Relaxed crystal structures

Ca2ZrSi4O12 (P21/m), relaxed in r2SCAN:
{"group": "P2_1/m", "cell": {"a": 5.328, "b": 13.696, "c": 7.416, "beta": 109.05}, "sites": [["Ca", "2a", 0, 0, 0], ["Ca", "2e", 0.1673, 0.25, 0.3133], ["Zr", "2c", 0, 0, 0.5], ["Si", "4f", 0.4316, 0.6401, 0.8846], ["Si", "4f", 0.4338, 0.6381, 0.3199], ["O", "2e", 0.6302, 0.25, 0.6308], ["O", "2e", 0.6943, 0.25, 0.1919], ["O", "4f", 0.2091, 0.5667, 0.3437], ["O", "4f", 0.2149, 0.5635, 0.7586], ["O", "4f", 0.2654, 0.1193, 0.5448], ["O", "4f", 0.2743, 0.1327, 0.1202], ["O", "4f", 0.4023, 0.6267, 0.0952]]}

CaAlB3O7 (Cmme), relaxed in r2SCAN:
{"group": "Cmme", "cell": {"a": 7.958, "b": 11.718, "c": 4.368}, "sites": [["Ca", "4e", 0.25, 0.25, 0], ["Al", "4c", 0, 0, 0], ["B", "4b", 0.25, 0, 0.5], ["B", "8m", 0, 0.1367, 0.4578], ["O", "4g", 0, 0.25, 0.329], ["O", "8m", 0, 0.1313, 0.7762], ["O", "16o", 0.1465, 0.073, 0.3]]}

SrCa3B16O28 (Pm), relaxed in r2SCAN:
{"group": "Pm", "cell": {"a": 6.072, "b": 10.621, "c": 6.074, "beta": 92.39}, "sites": [["Sr", "1a", 0.1522, 0, 0.8478], ["Ca", "1a", 0.6717, 0, 0.3576], ["Ca", "1b", 0.1189, 0.5, 0.4122], ["Ca", "1b", 0.6189, 0.5, 0.9113], ["B", "2c", 0.1096, 0.3796, 0.9243], ["B", "2c", 0.6102, 0.3801, 0.4243], ["B", "2c", 0.1888, 0.1218, 0.3475], ["B", "2c", 0.6845, 0.1213, 0.8477], ["B", "2c", 0.8496, 0.2498, 0.1608], ["B", "2c", 0.3515, 0.2505, 0.6598], ["B", "2c", 0.4223, 0.2518, 0.089], ["B", "2c", 0.9222, 0.2517, 0.5877], ["O", "1a", 0.5798, 0, 0.8446], ["O", "1a", 0.0808, 0, 0.349], ["O", "1b", 0.1078, 0.5, 0.8152], ["O", "1b", 0.6095, 0.5, 0.3145], ["O", "2c", 0.9114, 0.3615, 0.0459], ["O", "2c", 0.4124, 0.3633, 0.5476], ["O", "2c", 0.3095, 0.1402, 0.1508], ["O", "2c", 0.807, 0.1398, 0.6492], ["O", "2c", 0.3049, 0.3671, 0.0683], ["O", "2c", 0.8057, 0.3671, 0.5683], ["O", "2c", 0.3348, 0.1363, 0.54], ["O", "2c", 0.8278, 0.1343, 0.0442], ["O", "2c", 0.5083, 0.225, 0.8608], ["O", "2c", 1.0086, 0.2247, 0.3607], ["O", "2c", 0.123, 0.2757, 0.7461], ["O", "2c", 0.6227, 0.2767, 0.2472]]}

BaCa3B16O28 (Pm), relaxed in r2SCAN:
{"group": "Pm", "cell": {"a": 6.102, "b": 10.699, "c": 6.109, "beta": 92.47}, "sites": [["Ba", "1a", 0.143, 0, 0.843], ["Ca", "1a", 0.672, 0, 0.3603], ["Ca", "1b", 0.1188, 0.5, 0.4152], ["Ca", "1b", 0.6171, 0.5, 0.9124], ["B", "2c", 0.1062, 0.3799, 0.9218], ["B", "2c", 0.6078, 0.3811, 0.4214], ["B", "2c", 0.1881, 0.1234, 0.3456], ["B", "2c", 0.6799, 0.1229, 0.8451], ["B", "2c", 0.8447, 0.2507, 0.1587], ["B", "2c", 0.349, 0.2522, 0.6569], ["B", "2c", 0.419, 0.2535, 0.0872], ["B", "2c", 0.9184, 0.2538, 0.5836], ["O", "1a", 0.5843, 0, 0.8363], ["O", "1a", 0.0838, 0, 0.3465], ["O", "1b", 0.1022, 0.5, 0.8146], ["O", "1b", 0.6037, 0.5, 0.312], ["O", "2c", 0.909, 0.3606, 0.0425], ["O", "2c", 0.4126, 0.3644, 0.5476], ["O", "2c", 0.3085, 0.1436, 0.1526], ["O", "2c", 0.7995, 0.1447, 0.6465], ["O", "2c", 0.3016, 0.3677, 0.0639], ["O", "2c", 0.8049, 0.3689, 0.5618], ["O", "2c", 0.3344, 0.14, 0.5349], ["O", "2c", 0.8181, 0.136, 0.044], ["O", "2c", 0.5017, 0.2243, 0.8591], ["O", "2c", 0.0036, 0.224, 0.3582], ["O", "2c", 0.12, 0.2779, 0.7408], ["O", "2c", 0.6195, 0.2797, 0.2437]]}

Ca3MgB16O28 (Pm), relaxed in r2SCAN:
{"group": "Pm", "cell": {"a": 6.077, "b": 10.592, "c": 6.016, "beta": 92.36}, "sites": [["Mg", "1a", 0.1522, 0, 0.8478], ["Ca", "1a", 0.5681, 0, 0.3228], ["Ca", "1b", 0.0094, 0.5, 0.3756], ["Ca", "1b", 0.5023, 0.5, 0.8756], ["B", "2c", -0.0033, 0.3792, 0.8908], ["B", "2c", 0.497, 0.3794, 0.3898], ["B", "2c", 0.0702, 0.1185, 0.3146], ["B", "2c", 0.5819, 0.1223, 0.8115], ["B", "2c", 0.7386, 0.25, 0.1251], ["B", "2c", 0.2359, 0.2484, 0.6272], ["B", "2c", 0.3103, 0.2495, 0.0547], ["B", "2c", 0.8109, 0.2522, 0.5533], ["O", "1a", 0.4723, 0, 0.8113], ["O", "1a", -0.0407, 0, 0.3117], ["O", "1b", 0.0023, 0.5, 0.7819], ["O", "1b", 0.4912, 0.5, 0.2791], ["O", "2c", 0.7967, 0.3634, 0.0115], ["O", "2c", 0.2993, 0.3605, 0.5129], ["O", "2c", 0.1968, 0.1335, 0.112], ["O", "2c", 0.6918, 0.1415, 0.6096], ["O", "2c", 0.1895, 0.3638, 0.0393], ["O", "2c", 0.694, 0.3684, 0.5325], ["O", "2c", 0.2138, 0.1308, 0.5135], ["O", "2c", 0.72, 0.1351, 0.0078], ["O", "2c", 0.3958, 0.224, 0.8272], ["O", "2c", 0.8993, 0.2255, 0.3245], ["O", "2c", 0.0092, 0.2764, 0.7128], ["O", "2c", 0.5095, 0.2745, 0.2134]]}

SrCa3B16O28 (Pm), relaxed in r2SCAN:
{"group": "Pm", "cell": {"a": 4.383, "b": 21.242, "c": 4.203, "beta": 90.03}, "sites": [["Sr", "1a", 0.295, 0, 0.971], ["Ca", "2c", 0.6986, 0.2512, 0.5015], ["Ca", "1b", 0.3083, 0.5, 0.0005], ["B", "2c", 0.1777, 0.1911, 0.0053], ["B", "2c", 0.1765, 0.3112, 0.0051], ["B", "2c", 0.8312, 0.0615, 0.5052], ["B", "2c", 0.8302, 0.44, 0.5052], ["B", "2c", 0.6821, 0.1262, 0.982], ["B", "2c", 0.6815, 0.376, 0.9818], ["B", "2c", 0.3256, 0.127, 0.4814], ["B", "2c", 0.3252, 0.3752, 0.4817], ["O", "1a", 0.7291, 0, 0.4019], ["O", "1b", 0.7211, 0.5, 0.3949], ["O", "2c", 0.2854, 0.2512, 0.8944], ["O", "2c", 0.8569, 0.1824, 0.9309], ["O", "2c", 0.8563, 0.3199, 0.9285], ["O", "2c", 0.1493, 0.0713, 0.4297], ["O", "2c", 0.1503, 0.4313, 0.4285], ["O", "2c", 0.2303, 0.1847, 0.3445], ["O", "2c", 0.2269, 0.3176, 0.3448], ["O", "2c", 0.7819, 0.0689, 0.8439], ["O", "2c", 0.78, 0.4335, 0.8449], ["O", "2c", 0.6388, 0.113, 0.3396], ["O", "2c", 0.6397, 0.3881, 0.3409], ["O", "2c", 0.3683, 0.1393, 0.8403], ["O", "2c", 0.367, 0.3631, 0.8408]]}

SrCa3B16O28 (Pm), relaxed in r2SCAN:
{"group": "Pm", "cell": {"a": 8.765, "b": 10.62, "c": 4.204, "beta": 90.01}, "sites": [["Sr", "1a", 0.147, 0, 0.971], ["Ca", "1a", 0.651, 0, 0.0013], ["Ca", "1b", 0.3476, 0.5, 0.5003], ["Ca", "1b", 0.848, 0.5, 0.5035], ["B", "2c", 0.0871, 0.3795, 0.0053], ["B", "2c", 0.5869, 0.3802, 0.0055], ["B", "2c", 0.4156, 0.1213, 0.5072], ["B", "2c", 0.9119, 0.1217, 0.5037], ["B", "2c", 0.3409, 0.2506, 0.9835], ["B", "2c", 0.8378, 0.2496, 0.9806], ["B", "2c", 0.1613, 0.2519, 0.4825], ["B", "2c", 0.661, 0.2515, 0.4809], ["O", "1a", 0.3609, 0, 0.405], ["O", "1a", 0.861, 0, 0.3919], ["O", "1b", 0.1401, 0.5, 0.8937], ["O", "1b", 0.6422, 0.5, 0.8955], ["O", "2c", 0.4265, 0.3639, 0.932], ["O", "2c", 0.9272, 0.3609, 0.9276], ["O", "2c", 0.0719, 0.141, 0.4331], ["O", "2c", 0.5746, 0.1389, 0.4258], ["O", "2c", 0.1131, 0.3672, 0.3446], ["O", "2c", 0.6123, 0.3669, 0.3449], ["O", "2c", 0.3938, 0.1368, 0.8465], ["O", "2c", 0.8839, 0.1337, 0.8427], ["O", "2c", 0.3184, 0.2244, 0.3414], ["O", "2c", 0.8177, 0.2252, 0.3394], ["O", "2c", 0.1833, 0.2759, 0.8414], ["O", "2c", 0.6813, 0.2766, 0.8399]]}
